Relaxed structures from a DFT study of an O vacancy in a stack of monoclinic ZrO2(010) between TiN(001) electrodes with 5.5 more O per nm²

They can include metastable forms and reference structures, such as a clean host or a free molecule. Learned potentials proposed many of the starting structures, and made any amorphous part.

A periodic cell (N60O123Ti60Zr56), relaxed in HSE06:
299
Lattice="10.6607 0 0 3.6445 10.1684 0 0.5174 -0.2549 30.6042" pbc="T T T"
Ti 4.954 3.644 0.026
Ti 11.766 4.3 0.045
Ti 3.342 6.173 0.045
Ti 8.286 9.254 0.049
N 11.207 2.257 0.125
Ti 9.842 6.662 0.102
Ti 5.79 7.706 0.064
Ti 12.141 8.548 0.101
N 6.104 9.876 0.113
N 8.909 0.453 0.204
N 4.811 1.324 0.168
N 7.185 3.051 0.178
N 3.033 3.93 0.209
N 5.378 5.643 0.207
N 11.929 6.418 0.161
N 7.824 7.256 0.247
N 3.652 8.169 0.212
N 10.196 8.959 0.228
N 9.536 4.71 0.263
N 0.345 0.097 2.22
Ti 8.946 0.543 2.225
N 6.856 0.941 2.196
Ti 4.781 1.358 2.187
N 2.714 1.778 2.201
Ti 11.292 2.14 2.163
N 9.235 2.609 2.188
Ti 7.179 3.02 2.246
N 5.09 3.488 2.164
N 11.639 4.302 2.151
N 7.471 5.16 2.222
N 3.344 6.053 2.183
N 9.881 6.829 2.212
N 5.736 7.74 2.193
Ti 3.686 8.249 2.24
N 12.257 8.556 2.182
N 8.123 9.402 2.155
Ti 6.055 9.927 2.204
Ti 3.011 3.798 2.254
Ti 9.547 4.666 2.295
Ti 5.397 5.595 2.296
Ti 11.946 6.427 2.283
Ti 7.821 7.272 2.304
Ti 10.184 9.024 2.289
N 8.925 0.514 4.341
N 4.786 1.354 4.324
Ti 2.724 1.757 4.334
N 11.325 2.195 4.312
Ti 9.251 2.605 4.339
N 7.177 3.05 4.323
Ti 5.093 3.479 4.312
N 3.04 3.891 4.33
Ti 11.66 4.288 4.275
N 9.566 4.724 4.346
Ti 7.475 5.163 4.336
N 5.422 5.607 4.348
Ti 3.361 6.027 4.29
N 11.947 6.421 4.34
Ti 9.879 6.852 4.333
Ti 5.734 7.73 4.311
N 3.666 8.147 4.345
Ti 12.255 8.566 4.322
Ti 8.132 9.405 4.274
N 6.047 9.838 4.328
Ti 0.316 0.105 4.377
Ti 6.871 0.929 4.354
N 7.806 7.282 4.367
N 10.191 8.973 4.355
Ti 8.918 0.57 6.425
Ti 4.78 1.304 6.442
N 2.735 1.769 6.421
Ti 11.318 2.225 6.447
Ti 7.218 3.042 6.388
N 5.125 3.484 6.439
Ti 3.018 3.889 6.415
Ti 9.597 4.679 6.388
Ti 5.402 5.647 6.398
Ti 11.985 6.387 6.385
Ti 7.797 7.325 6.418
Ti 3.68 8.117 6.424
Ti 10.146 8.984 6.418
N 0.307 0.098 6.495
N 6.856 0.942 6.49
N 9.257 2.612 6.483
N 11.653 4.304 6.483
N 7.502 5.159 6.458
N 3.359 6.024 6.47
N 9.888 6.828 6.475
N 5.724 7.734 6.499
N 12.261 8.563 6.489
N 8.114 9.406 6.452
Ti 6.068 9.83 6.473
N 4.834 1.479 8.39
N 11.36 2.179 8.437
N 3.115 3.85 8.403
N 9.574 4.693 8.444
N 5.447 5.594 8.414
N 11.957 6.461 8.405
N 5.894 9.88 8.424
N 7.198 3.047 8.493
Ti 5.117 3.518 8.544
N 7.873 7.263 8.502
N 10.183 8.926 8.452
N 8.892 0.577 8.573
Ti 9.957 6.649 8.619
N 3.645 8.111 8.553
Ti 12.247 8.474 8.649
Ti 0.278 0.209 8.668
Ti 6.905 1.045 8.65
Ti 7.454 5.148 8.697
Ti 5.644 7.744 8.764
Ti 11.758 4.226 8.921
Ti 3.331 5.985 8.891
Ti 2.933 1.552 9.022
Ti 9.306 2.716 9
Ti 8.358 9.078 9.052
O 3.783 0.28 10.225
O 2.1 5.093 10.31
O 5.093 3.416 10.528
O 10.658 3.542 10.451
O 7.502 5.065 10.517
O 10.178 6.227 10.51
O 6.054 8.085 10.49
O 11.999 8.61 10.544
O 10.696 0.571 10.598
O 6.778 0.848 10.579
O 4.288 6.119 10.591
O 2.476 2.4 10.652
O 8.981 8.553 10.772
O 8.529 2.54 10.936
Zr 8.767 0.307 11.448
Zr 3.547 4.426 11.537
Zr 9.154 4.639 11.534
Zr 6.422 2.521 11.833
Zr 11.541 2.139 11.912
Zr 10.617 7.586 11.954
Zr 7.917 9.774 11.965
Zr 5.256 7.201 12.112
O 4.888 1.302 12.785
O 9.124 6.274 12.831
O 10.036 1.106 12.945
O 3.688 6.063 12.934
O 12.075 8.859 13.038
O 2.297 3.568 13.053
O 10.365 3.624 13.089
O 5.014 3.69 13.135
O 7.683 3.695 13.117
O 6.784 8.599 13.145
O 2.147 0.975 13.16
O 7.478 1.114 13.151
O 4.203 8.561 13.167
O 9.437 8.81 13.245
O 11.673 6.317 13.315
O 6.413 6.17 13.407
Zr 3.612 2.288 14.122
Zr 13.336 7.386 14.071
Zr 8.954 2.325 14.153
Zr 8.068 7.283 14.21
Zr 11.608 4.622 14.549
Zr 6.263 4.532 14.617
Zr 5.396 9.612 14.562
Zr 10.79 9.702 14.613
O 3.486 0.567 15.283
O 8.768 0.642 15.393
O 7.936 5.647 15.408
O 2.563 5.702 15.364
O 2.173 3.197 15.678
O 4.819 3.188 15.676
O 10.18 3.226 15.653
O 3.938 8.286 15.683
O 6.605 8.287 15.738
O 9.291 8.275 15.719
O 11.945 8.317 15.699
O 7.498 3.185 15.78
O 0.807 0.604 15.977
O 6.119 0.622 16.015
O 5.281 5.668 16.048
O 10.601 5.686 16.015
Zr 3.59 4.609 16.73
Zr 8.068 9.673 16.742
Zr 13.414 9.659 16.736
Zr 8.951 4.571 16.797
Zr 6.22 2.296 17.237
Zr 11.59 2.293 17.162
Zr 5.361 7.374 17.211
Zr 10.697 7.379 17.191
O 4.521 1.201 17.94
O 9.882 1.201 17.94
O 3.663 6.296 17.933
O 9.011 6.291 17.943
O 2.363 3.675 18.249
O 10.38 3.665 18.291
O 4.155 8.765 18.336
O 6.818 8.762 18.267
O 9.49 8.763 18.34
O 12.153 8.766 18.257
O 5.034 3.67 18.361
O 7.711 3.656 18.375
O 1.867 1.212 18.637
O 11.68 6.293 18.647
O 7.189 1.211 18.693
O 6.318 6.288 18.687
Zr 8.953 2.237 19.35
Zr 3.571 2.288 19.372
Zr 8.036 7.385 19.357
Zr 13.381 7.377 19.366
Zr 11.651 4.57 19.766
Zr 10.746 9.645 19.806
Zr 5.416 9.672 19.817
Zr 6.295 4.594 19.873
O 2.669 5.656 20.537
O 8.005 5.679 20.509
O 3.475 0.58 20.56
O 8.782 0.603 20.587
O 10.185 3.216 20.817
O 2.174 3.202 20.934
O 4.834 3.177 20.892
O 3.969 8.282 20.88
O 6.617 8.277 20.949
O 9.286 8.26 20.879
O 11.966 8.283 20.923
O 0.773 0.614 21.219
O 10.669 5.698 21.224
O 6.113 0.525 21.278
O 7.497 3.34 21.313
O 5.302 5.663 21.286
Zr 9.079 4.663 21.922
Zr 3.61 4.582 22.002
Zr 8.025 9.609 21.998
Zr 13.429 9.655 21.979
Zr 6.135 2.181 22.421
Zr 11.542 2.313 22.42
Zr 10.705 7.432 22.424
Zr 5.362 7.346 22.472
O 4.541 1.114 23.245
O 3.667 6.264 23.198
O 9.005 6.269 23.177
O 9.958 1.103 23.277
O 2.332 3.687 23.489
O 10.206 3.651 23.519
O 4.113 8.72 23.527
O 6.775 8.698 23.5
O 9.453 8.761 23.508
O 12.095 8.819 23.454
O 5.123 3.643 23.583
O 1.902 1.189 23.734
O 11.668 6.3 23.82
O 7.359 1.55 23.907
O 6.352 6.181 23.873
Zr 3.508 2.289 24.629
Zr 7.975 7.323 24.619
Zr 13.294 7.377 24.608
Zr 9.222 2.005 24.917
Zr 10.606 9.74 24.994
Zr 5.25 9.754 25.035
Zr 11.586 4.682 25.118
Zr 6.184 4.606 25.261
O 3.17 0.664 25.821
O 7.854 5.741 25.885
O 13.206 5.724 25.896
O 11.801 8.381 26.03
O 8.424 0.645 26.077
O 10.972 0.842 26.064
O 2.144 3.202 26.128
O 4.757 3.176 26.124
O 10.214 3.364 26.101
O 9.169 8.34 26.051
O 3.787 8.358 26.068
O 5.754 0.607 26.236
O 6.434 8.364 26.184
O 7.49 3.265 26.287
O 10.499 5.882 26.374
O 5.105 5.659 26.461
Zr 7.869 9.645 27.209
Zr 9.062 4.707 27.346
Zr 13.244 9.612 27.343
Zr 3.554 4.42 27.386
Zr 6.155 2.114 27.573
Zr 5.077 7.37 27.6
Zr 10.548 7.659 27.626
Zr 11.545 2.279 27.68
O 4.415 1.099 28.376
O 4.19 8.967 28.462
O 10.006 3.32 28.598
O 2.019 3.788 28.633
O 12.215 8.378 28.616
O 9.099 8.773 28.631
O 2.036 0.851 28.661
O 7.354 0.988 28.711
O 10.18 0.973 28.652
O 5.228 3.513 28.692
O 3.876 6.006 28.687
O 7.758 4.842 28.81
O 10.13 6.167 28.815
O 6.527 7.611 28.829
Ti 0.668 -0.04 29.994
Ti 3.343 1.189 30.061
Ti 9.773 2.493 30.327
Ti 7.369 0.815 30.506
Ti 7.922 4.916 30.582

A periodic cell (N60O123Ti60Zr56), relaxed in HSE06:
299
Lattice="10.6607 0 0 3.6445 10.1684 0 0.5174 -0.2549 30.6042" pbc="T T T"
Ti 4.979 3.643 0.001
Ti 3.356 6.17 -0.003
Ti 5.813 7.689 0.049
Ti 9.862 6.651 0.078
N 6.148 9.852 0.115
N 8.916 0.416 0.207
N 4.844 1.317 0.173
N 11.167 2.307 0.15
N 7.198 3.052 0.192
N 3.039 3.919 0.218
N 5.389 5.634 0.209
N 11.947 6.409 0.163
N 7.842 7.243 0.249
N 3.665 8.143 0.221
N 10.217 8.942 0.239
N 9.543 4.706 0.267
N 0.359 0.086 2.236
Ti 8.948 0.512 2.208
N 6.864 0.938 2.204
Ti 4.803 1.353 2.189
N 2.724 1.766 2.213
Ti 11.282 2.158 2.151
N 9.236 2.608 2.216
Ti 7.21 3.023 2.25
N 5.101 3.48 2.181
N 11.641 4.304 2.171
N 7.484 5.155 2.239
N 3.351 6.043 2.191
N 9.896 6.823 2.226
N 5.743 7.734 2.206
Ti 3.672 8.236 2.218
N 12.273 8.545 2.202
N 8.133 9.394 2.169
Ti 6.062 9.918 2.191
Ti 2.995 3.809 2.256
Ti 9.595 4.672 2.294
Ti 5.379 5.592 2.302
Ti 11.97 6.427 2.28
Ti 7.835 7.257 2.313
Ti 10.209 8.995 2.296
N 8.934 0.506 4.342
N 4.791 1.348 4.325
Ti 2.719 1.755 4.342
N 11.331 2.186 4.319
N 7.179 3.047 4.33
Ti 5.091 3.482 4.325
N 3.049 3.883 4.332
Ti 11.667 4.263 4.309
Ti 7.474 5.165 4.343
Ti 3.378 6.016 4.303
N 11.951 6.419 4.337
Ti 9.87 6.851 4.344
Ti 5.757 7.717 4.316
N 3.671 8.142 4.349
Ti 8.151 9.391 4.293
N 6.053 9.83 4.329
Ti 0.314 0.11 4.38
Ti 6.889 0.919 4.356
Ti 9.264 2.586 4.352
N 9.57 4.719 4.351
N 5.431 5.601 4.353
N 7.814 7.278 4.371
Ti 12.248 8.582 4.357
N 10.198 8.969 4.358
Ti 8.908 0.553 6.44
N 2.739 1.762 6.421
Ti 7.229 3.039 6.399
N 5.131 3.48 6.441
Ti 3.017 3.885 6.421
Ti 9.615 4.681 6.401
Ti 5.392 5.644 6.404
Ti 11.996 6.389 6.396
Ti 7.803 7.311 6.427
Ti 3.682 8.108 6.444
Ti 10.148 8.978 6.426
N 0.31 0.093 6.49
N 6.859 0.936 6.497
Ti 4.793 1.306 6.46
Ti 11.313 2.217 6.457
N 9.26 2.609 6.486
N 11.653 4.299 6.498
N 7.51 5.153 6.46
N 3.36 6.021 6.48
N 9.894 6.82 6.481
N 5.726 7.731 6.501
N 12.268 8.557 6.497
N 8.114 9.402 6.458
Ti 6.084 9.824 6.5
N 4.839 1.489 8.395
N 11.357 2.173 8.449
N 3.115 3.846 8.409
N 5.446 5.594 8.422
N 11.96 6.455 8.418
N 5.876 9.882 8.429
N 7.2 3.043 8.5
N 9.576 4.686 8.452
N 7.874 7.25 8.51
N 10.187 8.914 8.464
N 8.89 0.576 8.575
Ti 5.114 3.516 8.562
Ti 9.965 6.641 8.646
N 3.646 8.104 8.556
Ti 0.275 0.212 8.708
Ti 6.902 1.047 8.674
Ti 7.456 5.151 8.708
Ti 12.238 8.479 8.67
Ti 5.644 7.728 8.781
Ti 11.757 4.217 8.938
Ti 3.326 5.98 8.91
Ti 2.925 1.56 9.04
Ti 9.303 2.716 9.031
Ti 8.362 9.063 9.078
O 3.788 0.275 10.218
O 2.106 5.082 10.319
O 5.082 3.43 10.53
O 10.652 3.546 10.461
O 7.503 5.067 10.515
O 10.176 6.231 10.518
O 6.058 8.091 10.489
O 12 8.611 10.549
O 10.69 0.561 10.604
O 6.77 0.85 10.58
O 2.459 2.384 10.646
O 4.277 6.145 10.594
O 8.969 8.552 10.778
O 8.527 2.54 10.93
Zr 8.757 0.308 11.478
Zr 3.555 4.454 11.575
Zr 9.147 4.643 11.562
Zr 11.537 2.152 11.945
Zr 6.409 2.53 11.852
Zr 10.614 7.587 11.981
Zr 7.906 9.79 11.981
Zr 5.244 7.231 12.13
O 4.873 1.318 12.786
O 9.115 6.287 12.838
O 10.024 1.123 12.948
O 3.688 6.08 12.946
O 2.285 3.575 13.045
O 12.061 8.875 13.036
O 7.465 1.128 13.143
O 10.354 3.636 13.099
O 5.006 3.703 13.128
O 7.675 3.713 13.097
O 6.766 8.615 13.142
O 2.133 0.984 13.157
O 4.182 8.582 13.173
O 9.423 8.825 13.241
O 11.668 6.332 13.312
O 6.402 6.186 13.396
Zr 3.59 2.3 14.146
Zr 13.321 7.408 14.096
Zr 8.93 2.345 14.174
Zr 8.049 7.304 14.224
Zr 6.237 4.557 14.627
Zr 11.589 4.64 14.577
Zr 5.374 9.632 14.586
Zr 10.767 9.713 14.632
O 3.468 0.574 15.277
O 8.747 0.655 15.385
O 2.544 5.718 15.363
O 7.911 5.664 15.403
O 2.147 3.211 15.673
O 4.793 3.208 15.664
O 7.472 3.189 15.732
O 10.156 3.25 15.659
O 3.916 8.311 15.684
O 6.585 8.298 15.734
O 9.272 8.292 15.714
O 11.925 8.33 15.694
O 0.793 0.628 15.984
O 6.096 0.636 16.003
O 5.257 5.685 16.044
O 10.586 5.709 16.014
Zr 3.563 4.618 16.75
Zr 8.924 4.59 16.803
Zr 8.049 9.681 16.764
Zr 13.393 9.689 16.762
Zr 6.196 2.31 17.228
Zr 11.549 2.314 17.195
Zr 5.335 7.393 17.22
Zr 10.676 7.399 17.213
O 4.485 1.228 17.917
O 9.841 1.239 17.924
O 3.633 6.315 17.93
O 8.985 6.31 17.941
O 2.319 3.689 18.243
O 12.131 8.774 18.245
O 4.987 3.692 18.329
O 7.656 3.685 18.292
O 10.328 3.694 18.317
O 4.131 8.786 18.333
O 6.797 8.775 18.264
O 9.464 8.784 18.335
O 1.828 1.227 18.648
O 7.15 1.228 18.672
O 6.296 6.314 18.673
O 11.635 6.314 18.67
Zr 3.536 2.308 19.374
Zr 8.881 2.29 19.372
Zr 8.015 7.39 19.382
Zr 13.349 7.396 19.379
Zr 6.249 4.607 19.833
Zr 11.584 4.6 19.817
Zr 5.402 9.684 19.825
Zr 10.723 9.675 19.827
O 3.477 0.587 20.523
O 8.801 0.586 20.524
O 2.643 5.668 20.527
O 7.966 5.673 20.521
O 2.135 3.212 20.93
O 4.797 3.213 20.866
O 10.128 3.207 20.851
O 3.955 8.291 20.873
O 6.613 8.296 20.942
O 9.281 8.278 20.872
O 11.947 8.29 20.926
O 7.47 3.247 21.019
O 0.791 0.599 21.259
O 6.143 0.563 21.286
O 5.299 5.672 21.289
O 10.642 5.659 21.288
Zr 3.587 4.591 21.986
Zr 8.922 4.573 21.986
Zr 8.057 9.668 21.994
Zr 13.401 9.679 21.982
Zr 6.2 2.306 22.432
Zr 11.516 2.322 22.423
Zr 5.355 7.381 22.449
Zr 10.676 7.384 22.417
O 4.487 1.203 23.15
O 8.958 6.294 23.142
O 9.818 1.215 23.166
O 3.644 6.292 23.161
O 2.321 3.703 23.484
O 10.281 3.7 23.529
O 6.786 8.736 23.488
O 4.111 8.758 23.524
O 9.454 8.762 23.521
O 12.114 8.777 23.458
O 5.047 3.683 23.561
O 1.824 1.225 23.81
O 7.177 1.287 23.879
O 6.303 6.261 23.904
O 11.642 6.302 23.874
Zr 3.521 2.291 24.58
Zr 8.901 2.322 24.618
Zr 7.994 7.334 24.587
Zr 13.313 7.36 24.584
Zr 5.323 9.722 25.025
Zr 10.708 9.714 24.966
Zr 6.257 4.571 25.128
Zr 11.591 4.622 25.085
O 3.333 0.61 25.734
O 7.909 5.713 25.838
O 8.634 0.679 25.881
O 2.598 5.68 25.877
O 3.85 8.295 26.049
O 4.794 3.144 26.097
O 2.167 3.179 26.14
O 10.199 3.286 26.056
O 9.23 8.277 26.066
O 11.898 8.373 26.083
O 6.502 8.343 26.211
O 5.89 0.541 26.317
O 11.257 0.66 26.318
O 7.496 3.24 26.294
O 10.557 5.823 26.419
O 5.18 5.609 26.483
Zr 7.951 9.625 27.158
Zr 13.323 9.666 27.221
Zr 3.58 4.435 27.294
Zr 9.066 4.661 27.273
Zr 5.114 7.336 27.549
Zr 6.176 2.123 27.55
Zr 11.549 2.262 27.637
Zr 10.602 7.633 27.602
O 4.426 1.067 28.379
O 4.204 8.941 28.475
O 10.036 3.325 28.587
O 2.051 3.794 28.643
O 12.25 8.408 28.643
O 2.039 0.88 28.73
O 7.385 1.023 28.722
O 10.186 0.978 28.681
O 5.253 3.484 28.727
O 3.889 5.996 28.681
O 9.138 8.75 28.656
O 7.803 4.829 28.801
O 10.178 6.178 28.843
O 6.531 7.569 28.845
Ti 0.691 -0.059 29.919
Ti 3.411 1.169 30.045
Ti 9.788 2.503 30.286
Ti 7.368 0.822 30.501
Ti 12.316 4.022 30.542
Ti 7.935 4.916 30.561
Ti 12.642 8.314 30.569
Ti 8.815 8.958 30.598
